Relaxed point defects in MgCs6Ge8 (Pa-3)

Each is one defect in a periodic cell, named by the atoms that it adds and removes. Nearby atoms may have rearranged, and its site needn't be the most stable one. Unless it was free, the lattice is the bulk crystal's, which may come from another functional.

One interstitial Cs atom (Cs49Ge64Mg8, charge +1), relaxed in r2SCAN:
121
Lattice="13.6933 13.6933 0 13.6933 0 -13.6933 0 13.6933 -13.6933" pbc="T T T"
Mg 20.532 20.525 -27.37
Ge 14.712 14.144 -24.858
Ge 16.239 16.14 -24.903
Cs 19.776 17.323 -24.819
Ge 19.556 21.047 -24.815
Cs 11.308 12.976 -23.926
Cs 22.949 19.865 -23.898
Cs 13.017 17.055 -22.963
Ge 24.91 23.014 -23.016
Cs 21.257 23.929 -22.929
Ge 20.991 16.222 -21.558
Ge 13.246 9.387 -21.535
Cs 17.051 16.102 -21.212
Cs 17.179 22.965 -21.216
Ge 9.418 14.679 -21.044
Ge 24.846 21.533 -20.987
Mg 6.863 13.7 -20.525
Ge 16.233 19.546 -20.094
Ge 17.97 12.707 -20.037
Cs 10.336 11.284 -19.867
Cs 23.901 18.115 -19.864
Ge 14.141 17.999 -19.545
Ge 20.09 24.859 -19.52
Cs 19.823 17.151 -18.15
Cs 14.37 10.331 -18.117
Ge 16.17 18.065 -18.065
Ge 14.71 6.392 -17.988
Ge 18.06 11.22 -18.021
Ge 19.532 13.255 -17.971
Ge 14.688 20.093 -17.999
Ge 18.094 24.904 -17.992
Ge 5.935 13.212 -17.892
Cs 9.412 14.453 -17.322
Cs 16.08 14.411 -17.154
Cs 18.131 21.215 -17.182
Cs 11.316 7.524 -17.053
Cs 22.925 14.382 -17.074
Cs 11.266 21.215 -17.056
Cs 7.61 10.065 -16.257
Ge 21.524 20.034 -16.264
Ge 11.151 11.247 -16.178
Ge 12.677 13.243 -16.222
Ge 23.015 18.021 -16.173
Cs 12.988 3.485 -16.087
Cs 21.231 10.312 -16.078
Cs 13.021 17.183 -16.102
Ge 9.328 17.99 -16.137
Ge 20.983 17.969 -14.698
Ge 13.191 24.817 -14.679
Ge 13.121 11.167 -14.626
Ge 7.329 17.891 -14.601
Cs 16.913 24.824 -14.454
Cs 17.086 4.464 -14.405
Cs 17.154 11.307 -14.384
Cs 17.081 18.154 -14.411
Ge 9.378 5.832 -14.159
Ge 11.047 12.781 -14.177
Ge 24.818 12.685 -14.132
Ge 9.375 19.521 -14.144
Mg 6.854 6.862 -13.709
Cs 6.846 13.702 -13.695
Mg 13.679 13.71 -13.686
Mg 13.709 27.371 -13.701
Ge 16.263 14.702 -13.253
Ge 18.009 7.862 -13.228
Ge 2.648 14.607 -13.211
Ge 18.011 21.559 -13.243
Cs 10.301 9.231 -12.982
Cs 23.926 16.08 -13.003
Cs 10.306 22.927 -12.975
Cs 10.477 16.258 -12.931
Ge 14.268 2.528 -12.76
Ge 6.364 9.496 -12.783
Ge 20.097 9.418 -12.688
Ge 14.197 16.264 -12.708
Cs 14.399 10.209 -11.299
Cs 19.849 17.075 -11.309
Cs 14.367 23.896 -11.285
Ge 5.915 7.424 -11.166
Ge 4.364 9.396 -11.248
Ge 18.065 9.366 -11.214
Ge 14.71 14.159 -11.163
Ge 16.212 16.175 -11.219
Cs 16.07 6.169 -10.334
Cs 18.156 13.005 -10.313
Cs 16.119 19.865 -10.331
Cs 9.241 6.139 -10.21
Cs 11.31 12.983 -10.239
Cs 4.283 12.933 -10.066
Ge 7.759 14.175 -9.494
Ge 9.327 2.474 -9.365
Ge 12.676 7.302 -9.399
Ge 21.548 14.132 -9.415
Ge 9.293 16.176 -9.394
Ge 12.699 20.986 -9.387
Ge 11.203 9.337 -9.337
Cs 7.557 10.242 -9.233
Cs 13.015 17.051 -9.221
Ge 7.311 2.53 -7.864
Ge 13.238 9.399 -7.863
Cs 17.057 16.087 -7.553
Cs 3.489 9.222 -7.525
Ge 9.375 14.627 -7.423
Ge 11.141 7.864 -7.302
Mg 13.685 6.854 -6.854
Mg 6.831 13.686 -6.862
Mg 0.008 6.839 -6.839
Ge 2.552 5.83 -6.392
Ge 18.012 12.76 -6.271
Cs 10.204 4.47 -6.168
Cs 10.33 11.299 -6.14
Ge 6.383 11.164 -5.829
Ge 14.149 17.987 -5.83
Cs 6.136 3.451 -4.461
Cs 14.372 10.335 -4.471
Ge 2.49 4.357 -4.357
Cs 4.453 7.554 -3.483
Cs 16.076 14.404 -3.456
Ge 7.777 6.268 -2.527
Ge 11.176 11.213 -2.474
Ge 12.677 13.229 -2.53

One Cs vacancy (Cs47Ge64Mg8, charge -1), relaxed in r2SCAN:
119
Lattice="13.6933 13.6933 0 13.6933 0 -13.6933 0 13.6933 -13.6933" pbc="T T T"
Ge 16.171 16.198 -24.899
Ge 14.693 14.167 -24.834
Ge 19.566 20.98 -24.822
Cs 11.311 13.037 -23.865
Cs 23.047 19.791 -23.898
Ge 24.886 23.12 -22.991
Cs 12.975 17.096 -22.917
Cs 21.239 23.889 -22.876
Ge 20.886 16.198 -21.592
Ge 13.229 9.49 -21.52
Cs 17.029 16.062 -21.22
Cs 17.172 22.967 -21.24
Ge 24.845 21.624 -20.971
Ge 9.365 14.757 -20.942
Mg 20.47 13.669 -20.551
Ge 17.944 12.634 -20.081
Cs 24.194 18.037 -20.065
Ge 16.23 19.547 -20.111
Cs 10.311 11.375 -19.809
Ge 14.127 18.028 -19.528
Ge 20.064 24.869 -19.513
Cs 14.393 10.323 -18.161
Cs 19.878 17.196 -18.204
Ge 16.179 18.075 -18.075
Ge 14.72 6.448 -17.989
Ge 18.025 11.174 -18.04
Ge 19.491 13.214 -17.996
Ge 5.817 13.256 -17.965
Ge 14.716 20.119 -18.002
Ge 18.033 24.919 -18.036
Cs 16.063 14.389 -17.199
Cs 18.163 21.259 -17.16
Cs 11.302 7.56 -17.12
Cs 22.871 14.407 -17.069
Cs 9.2 14.388 -16.998
Cs 11.318 21.251 -17.048
Ge 12.661 13.24 -16.27
Ge 11.169 11.221 -16.162
Ge 9.358 18.054 -16.182
Ge 23.04 18.091 -16.228
Ge 21.552 20.114 -16.238
Cs 13.004 3.53 -16.094
Cs 7.53 10.325 -16.066
Cs 21.213 10.328 -16.077
Cs 13.033 17.151 -16.064
Ge 13.238 11.152 -14.741
Ge 7.329 17.978 -14.707
Ge 21.018 17.993 -14.729
Ge 13.232 24.862 -14.707
Cs 17.069 4.479 -14.406
Cs 3.472 11.307 -14.37
Cs 17.159 11.271 -14.405
Cs 17.095 18.141 -14.414
Ge 9.411 5.845 -14.163
Ge 9.416 19.532 -14.15
Ge 11.176 12.71 -14.128
Ge 24.823 12.691 -14.131
Mg 13.678 0.019 -13.687
Mg 13.755 13.695 -13.741
Mg 6.872 20.528 -13.682
Mg 20.535 20.533 -13.689
Ge 16.315 14.678 -13.393
Ge 17.964 21.536 -13.254
Ge 18.021 7.846 -13.225
Ge 2.536 14.72 -13.237
Cs 10.327 9.28 -12.997
Cs 23.897 16.09 -12.985
Cs 10.331 22.93 -12.96
Cs 10.396 16.148 -12.881
Ge 14.135 2.568 -12.681
Ge 6.37 9.366 -12.664
Ge 20.106 9.39 -12.665
Ge 14.22 16.201 -12.656
Cs 14.391 10.251 -11.343
Ge 16.323 16.098 -11.319
Cs 6.157 17.035 -11.334
Cs 19.862 17.071 -11.317
Cs 14.391 23.909 -11.292
Ge 4.32 9.299 -11.207
Ge 18.075 9.314 -11.188
Ge 14.874 14.065 -11.24
Ge 5.771 7.253 -11.145
Cs 18.249 12.983 -10.372
Cs 16.082 6.162 -10.321
Cs 4.435 12.971 -10.311
Cs 15.874 19.641 -10.324
Cs 9.219 6.18 -10.22
Cs 11.533 13.269 -10.013
Ge 12.672 7.362 -9.404
Ge 7.83 14.083 -9.395
Ge 21.578 14.144 -9.362
Ge 12.68 21.099 -9.381
Ge 9.318 2.512 -9.303
Ge 11.207 9.41 -9.332
Ge 9.262 16.146 -9.322
Cs 7.524 10.239 -9.244
Ge 7.248 2.559 -7.875
Ge 13.239 9.446 -7.854
Cs 3.452 9.19 -7.569
Cs 16.657 16 -7.635
Ge 11.137 7.913 -7.306
Ge 9.29 14.707 -7.269
Mg 0.016 6.886 -6.869
Mg 13.685 6.889 -6.854
Mg 6.809 0.037 -6.831
Ge 2.574 5.857 -6.377
Ge 17.964 12.716 -6.366
Cs 10.187 4.509 -6.15
Cs 10.249 11.355 -6.124
Ge 6.357 11.116 -5.833
Ge 14.152 18.051 -5.84
Cs 6.096 3.494 -4.506
Cs 14.386 10.364 -4.447
Ge 2.476 4.393 -4.342
Cs 4.469 7.554 -3.479
Cs 16.06 14.432 -3.464
Ge 7.87 6.389 -2.547
Ge 11.19 11.226 -2.478
Ge 12.653 13.27 -2.539

One Mg vacancy (Cs48Ge64Mg7, charge -2), relaxed in r2SCAN:
119
Lattice="13.6933 13.6933 0 13.6933 0 -13.6933 0 13.6933 -13.6933" pbc="T T T"
Ge 14.767 14.264 -24.795
Ge 16.31 16.312 -24.771
Ge 19.525 21.005 -24.838
Cs 11.374 13.047 -24.136
Cs 22.913 19.854 -23.931
Cs 13.077 17.036 -22.962
Ge 24.905 23.041 -23.029
Cs 21.26 23.917 -22.943
Ge 13.252 9.394 -21.565
Ge 21.002 16.241 -21.557
Cs 17.041 16.054 -21.25
Cs 17.15 22.911 -21.226
Ge 9.397 14.716 -20.995
Ge 24.841 21.565 -20.988
Ge 17.981 12.678 -20.098
Ge 16.242 19.523 -20.077
Cs 10.336 11.33 -19.878
Cs 23.915 18.14 -19.818
Ge 14.146 17.996 -19.514
Ge 20.094 24.841 -19.516
Cs 14.393 10.322 -18.172
Cs 19.856 17.148 -18.167
Ge 18.039 11.208 -18.059
Ge 14.715 6.39 -17.99
Ge 19.514 13.242 -17.997
Ge 5.822 13.252 -17.994
Ge 16.179 18.059 -18.039
Ge 14.709 20.097 -17.981
Ge 18.053 24.904 -18.04
Cs 16.074 14.398 -17.205
Cs 18.138 21.262 -17.163
Cs 11.33 7.509 -17.051
Cs 9.215 14.391 -17.063
Cs 22.963 14.306 -17.03
Cs 11.331 21.249 -17.043
Ge 11.204 11.204 -16.183
Ge 12.673 13.244 -16.24
Ge 9.327 18.038 -16.178
Ge 23.041 18.051 -16.174
Ge 21.563 20.091 -16.239
Cs 7.51 10.337 -16.056
Cs 21.248 10.345 -16.054
Cs 12.989 17.203 -16.076
Cs 13.044 3.239 -16.014
Ge 13.132 24.808 -14.777
Ge 13.245 11.146 -14.714
Ge 7.29 17.98 -14.706
Ge 20.997 17.989 -14.713
Cs 17.201 11.31 -14.398
Cs 17.064 18.171 -14.392
Cs 17.029 4.416 -14.307
Cs 3.252 11.371 -14.345
Ge 24.818 12.624 -14.267
Ge 9.393 5.823 -14.135
Ge 11.146 12.673 -14.143
Ge 9.39 19.516 -14.146
Mg 6.847 6.847 -13.693
Mg 13.693 13.693 -13.693
Ge 17.993 21.563 -13.252
Ge 17.997 7.871 -13.24
Ge 16.241 14.714 -13.244
Ge 2.571 14.763 -13.123
Cs 10.357 22.972 -13.081
Cs 10.323 9.216 -12.994
Cs 24.136 16.016 -13.042
Cs 10.186 16.076 -12.988
Ge 6.389 9.398 -12.673
Ge 20.096 9.406 -12.68
Ge 14.142 16.24 -12.673
Ge 14.255 2.578 -12.613
Cs 14.342 24.143 -11.377
Cs 14.398 10.184 -11.31
Cs 6.138 17.041 -11.332
Cs 19.877 17.05 -11.331
Ge 4.345 9.336 -11.213
Ge 18.059 9.349 -11.209
Ge 16.183 16.183 -11.204
Ge 5.823 7.296 -11.147
Ge 14.714 14.143 -11.146
Cs 4.422 13.08 -10.356
Cs 16.055 6.137 -10.344
Cs 18.171 12.995 -10.323
Cs 16.056 19.878 -10.335
Cs 9.248 6.124 -10.223
Cs 11.313 12.988 -10.182
Ge 12.678 7.289 -9.406
Ge 7.872 14.145 -9.39
Ge 21.565 14.135 -9.393
Ge 12.672 20.996 -9.397
Ge 9.334 2.482 -9.347
Ge 11.207 9.328 -9.348
Ge 9.347 16.178 -9.328
Cs 7.53 10.238 -9.219
Cs 12.994 17.064 -9.215
Ge 7.293 2.546 -7.871
Ge 13.24 9.39 -7.873
Cs 3.471 9.247 -7.569
Cs 17.051 16.057 -7.508
Ge 11.145 7.863 -7.31
Ge 9.406 14.709 -7.289
Mg 6.847 0 -6.847
Mg 0 6.847 -6.847
Mg 13.693 6.846 -6.847
Mg 6.847 13.693 -6.847
Ge 2.546 5.822 -6.399
Ge 17.991 12.67 -6.391
Cs 10.236 4.476 -6.161
Cs 10.346 11.332 -6.137
Ge 6.384 11.146 -5.83
Ge 14.135 17.993 -5.823
Cs 6.126 3.469 -4.444
Ge 2.481 4.345 -4.358
Cs 14.31 10.349 -4.427
Cs 4.474 7.532 -3.456
Cs 16.011 14.339 -3.252
Ge 11.075 11.073 -2.617
Ge 12.618 13.119 -2.598
Ge 7.861 6.382 -2.548
Mg 6.847 6.847 0
